Relaxed structures: Pnma TaVO5(100) on Fm-3m LiCl(100)

2 cells of TaVO5(100) on 6 of LiCl(100), with [001] along [011]; the film is strained by +3.4% and −2.7% in the plane and −0.4% along its normal. The learned potential PET-MAD placed the film on the substrate, for up to three pairs of terminations. DFT then relaxed up to 6 Å on each side of the interface, with the rest of the substrate held and the rest of the film rigid, and the same atoms of each slab alone.

The strained slab of Pnma TaVO5(100) alone (80 O, 16 Ta and 16 V atoms), relaxed in r2SCAN+rVV10:
112
Lattice="7.1879 0 0 0 10.7818 0 0 0 38.4" pbc="T T F"
O 7.143 4.44 7.031
O 7.153 9.84 7.031
V 0.366 4.149 8.516
V 0.362 9.542 8.519
O 1.337 2.651 8.57
O 1.335 8.045 8.579
O 1.438 0.023 9.091
O 1.453 5.411 9.07
O 6.087 4.13 9.528
O 6.072 9.518 9.514
Ta 2.294 1.584 9.831
Ta 2.296 6.97 9.83
O 3.835 0.434 10.227
O 3.518 3.06 10.164
O 3.841 5.825 10.225
O 3.513 8.449 10.173
Ta 4.728 4.301 10.89
Ta 4.726 9.693 10.888
O 1.228 1.764 11.318
O 1.228 7.128 11.316
O 5.777 2.729 11.819
O 5.785 8.123 11.812
O 6.195 0.051 11.88
O 6.185 5.441 11.894
V 6.871 1.542 12.191
V 6.87 6.929 12.192
O 3.792 4.374 12.686
O 3.799 9.767 12.688
O 0.229 1.675 13.79
O 0.229 7.066 13.79
V 3.406 4.386 14.371
V 3.406 9.777 14.371
O 2.505 0.363 14.735
O 2.505 5.754 14.735
O 2.44 3.055 14.765
O 2.44 8.446 14.765
O 4.864 4.421 15.285
O 4.864 9.812 15.285
Ta 1.149 1.682 15.525
Ta 1.149 7.073 15.525
O 0.005 0.324 16.198
O 7.181 3.021 16.207
O 0.005 5.715 16.198
O 7.181 8.412 16.207
Ta 6.036 4.376 16.883
Ta 6.036 9.767 16.883
O 2.321 1.637 17.122
O 2.321 7.028 17.122
O 4.736 3.009 17.646
O 4.736 8.4 17.646
O 4.685 0.307 17.674
O 4.685 5.698 17.674
V 3.779 1.673 18.037
V 3.779 7.064 18.037
O 6.955 4.38 18.615
O 6.955 9.771 18.615
O 3.367 1.683 19.71
O 3.367 7.073 19.71
V 0.19 4.358 20.287
V 0.19 9.749 20.287
O 1.084 2.985 20.644
O 1.084 8.376 20.644
O 1.159 0.296 20.676
O 1.159 5.687 20.676
O 5.923 4.337 21.206
O 5.923 9.727 21.206
Ta 2.446 1.673 21.442
Ta 2.446 7.064 21.442
O 3.601 0.33 22.117
O 3.59 3.027 22.121
O 3.601 5.721 22.117
O 3.59 8.418 22.121
Ta 4.746 4.372 22.802
Ta 4.746 9.763 22.802
O 1.268 1.713 23.035
O 1.268 7.104 23.035
O 6.033 0.354 23.57
O 6.098 3.053 23.587
O 6.033 5.745 23.57
O 6.098 8.444 23.587
V 7 1.686 23.953
V 7 7.077 23.953
O 3.819 4.366 24.531
O 3.819 9.757 24.531
O 0.164 1.669 25.646
O 0.164 7.059 25.646
V 3.258 4.364 26.127
V 3.258 9.755 26.127
O 2.365 0.323 26.461
O 2.368 3.01 26.462
O 2.365 5.714 26.461
O 2.368 8.401 26.462
O 4.804 4.367 27.021
O 4.804 9.758 27.021
Ta 1.094 1.667 27.449
Ta 1.094 7.058 27.449
O 0.053 0.276 28.159
O 0.054 3.056 28.175
O 0.053 5.666 28.159
O 0.054 8.447 28.175
Ta 5.842 4.362 28.532
Ta 5.842 9.753 28.532
O 2.485 1.66 28.787
O 2.485 7.051 28.787
O 4.979 0.29 29.609
O 4.955 3.062 29.61
O 4.979 5.681 29.609
O 4.955 8.453 29.61
V 3.898 1.667 29.871
V 3.898 7.058 29.871
O 3.406 1.662 31.363
O 3.406 7.053 31.363
